Relaxed structures: P31c Si3N4(10-10) on Fd-3m Si(110)

1 cell of Si3N4(10-10) on 2 of Si(110), with [0001] along [001]; the film is strained by −0.8% and −3.2% in the plane and +1.3% along its normal. The learned potential PET-MAD placed the film on the substrate, for up to three pairs of terminations. DFT then relaxed up to 6 Å on each side of the interface, with the rest of the substrate held and the rest of the film rigid, and the same atoms of each slab alone.

The strained slab of P31c Si3N4(10-10) alone (48 N and 36 Si atoms), relaxed in r2SCAN+rVV10:
84
Lattice="0 5.431 0 -7.6806 0 0 0 0 33.6" pbc="T T F"
Si -4.851 5.359 7.2
N -4.529 1.548 7.356
N -1.744 2.021 7.516
N -6.443 0.068 7.748
N -3.912 4.14 7.71
Si -3.224 2.52 7.866
N -7.003 2.851 8.082
Si -5.972 1.632 8.367
Si -0.898 2.525 8.848
Si -6.887 4.314 8.898
Si -4.004 4.276 9.519
N -0.756 4.167 9.576
N -3.245 2.787 9.676
N -3.146 0.149 10.089
N -5.573 1.549 10.052
N -5.611 4.313 10.071
N -0.626 1.399 10.189
Si -1.497 5.364 10.531
Si -3.954 1.561 10.607
Si -6.89 1.576 11.142
Si -5.886 4.303 11.754
N -6.781 0.234 12.199
N -6.805 2.927 12.187
N -1.704 5.092 12.25
N -3.845 1.504 12.328
N -4.419 4.186 12.652
Si -3.264 5.413 12.941
Si -0.379 5.411 13.309
Si -4.219 2.695 13.501
Si -7.105 2.698 13.868
N -0.581 1.472 14.156
N -5.554 2.35 14.532
N -0.037 4.197 14.471
N -2.939 0.218 14.629
N -2.954 2.94 14.655
Si -2.021 1.591 15.093
Si -3.041 4.313 15.678
Si -5.356 2.678 16.217
Si -0.121 4.316 16.194
N -4.548 4.179 16.49
N -6.97 0.215 16.837
N -1.733 1.6 16.8
N -6.969 2.931 16.767
N -1.732 4.315 16.804
N -4.548 1.464 17.115
Si -0.121 1.601 17.409
Si -5.356 5.395 17.387
Si -3.041 1.599 17.927
Si -2.02 4.309 18.511
N -2.954 0.226 18.949
N -2.939 2.936 18.975
N -0.039 1.48 19.132
N -5.554 5.066 19.071
N -0.579 4.186 19.446
Si -7.104 5.413 19.735
Si -4.219 5.411 20.103
Si -0.379 2.695 20.294
Si -3.265 2.698 20.662
N -4.421 1.472 20.951
N -1.714 2.35 21.326
N -3.877 4.197 21.265
N -6.807 0.21 21.415
N -6.785 2.944 21.398
Si -5.887 1.584 21.846
Si -6.895 4.287 22.45
Si -3.966 4.267 22.983
Si -1.504 2.639 23.051
N -0.643 4.115 23.381
N -5.617 1.592 23.526
N -3.153 2.857 23.499
N -5.583 4.256 23.542
N -3.253 0.063 23.899
N -0.765 1.447 24.012
Si -4.007 1.544 24.064
Si -6.897 1.587 24.693
Si -0.905 5.229 24.735
Si -5.986 4.331 25.221
N -7.013 0.122 25.501
Si -3.238 5.216 25.718
N -3.931 1.411 25.866
N -6.463 2.77 25.852
N -1.761 4.713 26.052
N -4.549 4.256 26.234
Si -4.874 2.628 26.405

The interface (4 H, 48 N and 84 Si atoms), relaxed in r2SCAN+rVV10:
136
Lattice="0 5.431 0 -7.6806 0 0 0 0 57.6" pbc="T T F"
H -7.673 2.223 6.894
H -3.832 2.223 6.894
H -5.749 4.58 6.894
H -1.909 4.58 6.894
Si -5.753 0.02 8.11
Si -1.913 0.02 8.11
Si -7.672 1.355 8.111
Si -3.832 1.355 8.111
Si -7.675 2.723 10.011
Si -3.835 2.723 10.011
Si -5.754 4.077 10.009
Si -1.914 4.077 10.009
Si -5.758 0.004 11.924
Si -1.918 0.004 11.924
Si -7.677 1.359 11.923
Si -3.836 1.359 11.923
Si -3.84 2.716 13.838
Si 0 2.716 13.838
Si -5.76 4.073 13.838
Si -1.92 4.073 13.838
Si -5.76 0 15.758
Si -1.92 0 15.758
Si -3.84 1.358 15.758
Si 0 1.358 15.758
Si -3.84 2.716 17.678
Si 0 2.716 17.678
Si -5.76 4.073 17.678
Si -1.92 4.073 17.678
Si -5.76 0 19.598
Si -1.92 0 19.598
Si -3.84 1.358 19.598
Si 0 1.358 19.598
Si -3.84 2.716 21.518
Si 0 2.716 21.518
Si -5.76 4.073 21.518
Si -1.92 4.073 21.518
Si -5.76 0 23.438
Si -1.92 0 23.438
Si -3.84 1.358 23.438
Si 0 1.358 23.438
Si -3.836 2.773 25.321
Si -5.802 4.062 25.333
Si -0.016 2.684 25.353
Si -1.892 4.088 25.418
Si -3.843 1.267 27.085
Si -5.785 5.418 27.233
Si -0.039 1.399 27.312
Si -1.938 5.422 27.392
Si -7.573 2.994 29.049
Si -5.487 4.011 29.085
Si -4.024 2.155 29.178
Si -1.414 4.661 29.623
N -2.566 1.861 30.24
N -0.175 0.264 30.321
N -5.059 1.429 30.43
Si -6.139 0.082 30.7
Si -0.862 1.798 30.748
Si -3.72 1.66 31.502
Si -2.634 4.417 31.869
N -3.641 3.089 32.405
N -6.214 5.269 32.423
N -3.541 0.314 32.479
N -0.717 1.676 32.501
N -1.224 4.331 32.869
Si -0.093 0.156 33.093
Si -4.899 0.1 33.516
Si -1.043 2.853 33.711
Si -3.941 2.849 34.095
N -5.086 1.603 34.359
N -2.385 2.513 34.739
N -4.6 4.324 34.688
N -7.443 0.369 34.799
N -7.462 3.086 34.864
Si -6.53 1.738 35.292
Si -7.554 4.471 35.87
Si -2.19 2.831 36.421
Si -4.635 4.468 36.398
N -1.382 4.332 36.695
N -3.803 0.368 37.041
N -6.247 1.753 37.005
N -3.803 3.084 36.972
N -6.247 4.468 37.008
N -1.381 1.617 37.319
Si -2.19 0.116 37.591
Si -4.635 1.754 37.614
Si -7.555 1.752 38.132
Si -6.534 4.461 38.715
N -7.468 0.379 39.154
N -7.453 3.089 39.179
N -4.553 1.633 39.337
N -2.387 5.219 39.275
N -5.093 4.339 39.651
Si -3.938 0.135 39.939
Si -1.052 0.133 40.307
Si -4.893 2.848 40.499
Si -0.098 2.85 40.867
N -1.254 1.625 41.155
N -6.228 2.502 41.531
N -0.71 4.35 41.469
N -3.612 0.371 41.627
N -3.628 3.093 41.654
Si -2.695 1.744 42.091
Si -3.715 4.466 42.676
Si -6.03 2.831 43.215
Si -0.794 4.468 43.192
N -5.222 4.332 43.489
N -7.644 0.368 43.835
N -2.407 1.753 43.799
N -7.643 3.084 43.765
N -2.406 4.468 43.802
N -5.221 1.617 44.113
Si -6.03 0.116 44.385
Si -0.795 1.754 44.408
Si -3.714 1.752 44.925
Si -2.674 4.41 45.516
N -3.614 0.348 45.904
N -3.609 3.055 45.998
N -6.258 5.225 46.049
N -0.756 1.645 46.143
N -1.237 4.251 46.44
Si -0.164 0.115 46.667
Si -4.89 0.134 47.017
Si -0.982 2.817 47.438
Si -3.938 2.843 47.686
N -5.078 1.583 47.934
N -4.554 4.376 48.178
N -0.038 0.367 48.317
N -2.398 2.662 48.483
N -7.313 3.031 48.636
Si -6.534 1.474 48.875
Si -7.575 4.577 49.547
Si -4.813 4.641 49.842
Si -2.415 3.475 50.045
N -6.159 0.166 50.151
N -1.15 4.329 50.576
N -3.932 3.617 50.727

The strained slab of P31c Si3N4(10-10) alone (48 N and 36 Si atoms), relaxed in r2SCAN+rVV10:
84
Lattice="0 5.431 0 -7.6806 0 0 0 0 34.56" pbc="T T F"
N -0.079 0.906 6.949
N -4.979 1.595 7.087
N -2.326 2.866 7.532
Si -6.251 0.766 7.635
Si -0.977 1.915 7.832
Si -3.737 1.85 8.134
Si -2.696 4.174 8.794
N -3.478 0.299 9.035
N -6.24 5.372 9.186
N -3.889 3.075 9.36
N -0.726 1.638 9.498
N -1.234 4.281 9.73
Si -0.099 0.111 9.994
Si -4.828 0.087 10.239
Si -1.058 2.832 10.657
Si -4.012 2.821 11.012
N -5.082 1.524 11.236
N -4.604 4.352 11.535
N -2.424 2.512 11.629
N -7.449 0.313 11.681
N -7.461 3.042 11.773
Si -6.521 1.674 12.164
Si -7.552 4.438 12.763
Si -2.195 2.832 13.296
Si -4.64 4.47 13.273
N -1.387 4.333 13.57
N -3.808 3.085 13.846
N -3.808 0.369 13.916
N -6.253 1.754 13.88
N -6.252 4.469 13.883
N -1.386 1.618 14.194
Si -2.195 0.117 14.466
Si -4.641 1.755 14.489
Si -7.56 1.753 15.007
Si -6.539 4.462 15.59
N -7.473 0.38 16.029
N -7.458 3.09 16.054
N -4.558 1.634 16.212
N -2.393 5.22 16.15
N -5.098 4.34 16.526
Si -3.943 0.136 16.814
Si -1.058 0.134 17.182
Si -4.898 2.849 17.374
Si -0.103 2.852 17.742
N -1.26 1.626 18.03
N -0.716 4.351 18.344
N -6.233 2.503 18.405
N -3.618 0.372 18.502
N -3.633 3.094 18.529
Si -2.7 1.745 18.966
Si -3.72 4.467 19.551
Si -6.035 2.832 20.09
Si -0.799 4.47 20.067
N -5.227 4.333 20.363
N -7.648 3.085 20.64
N -7.649 0.369 20.71
N -2.412 1.754 20.674
N -2.411 4.469 20.677
N -5.227 1.618 20.988
Si -6.035 0.117 21.26
Si -0.8 1.755 21.283
Si -3.72 1.753 21.8
Si -2.679 4.412 22.391
N -3.619 0.349 22.779
N -3.614 3.057 22.873
N -6.263 5.226 22.924
N -0.762 1.646 23.018
N -1.242 4.253 23.315
Si -0.17 0.116 23.542
Si -4.895 0.135 23.892
Si -0.987 2.818 24.313
Si -3.943 2.844 24.561
N -5.084 1.584 24.809
N -4.56 4.377 25.052
N -0.043 0.368 25.192
N -2.403 2.663 25.358
N -7.319 3.032 25.511
Si -6.539 1.475 25.75
Si -7.58 4.578 26.422
Si -4.818 4.643 26.717
Si -2.421 3.476 26.92
N -6.165 0.167 27.026
N -1.155 4.33 27.451
N -3.937 3.618 27.602
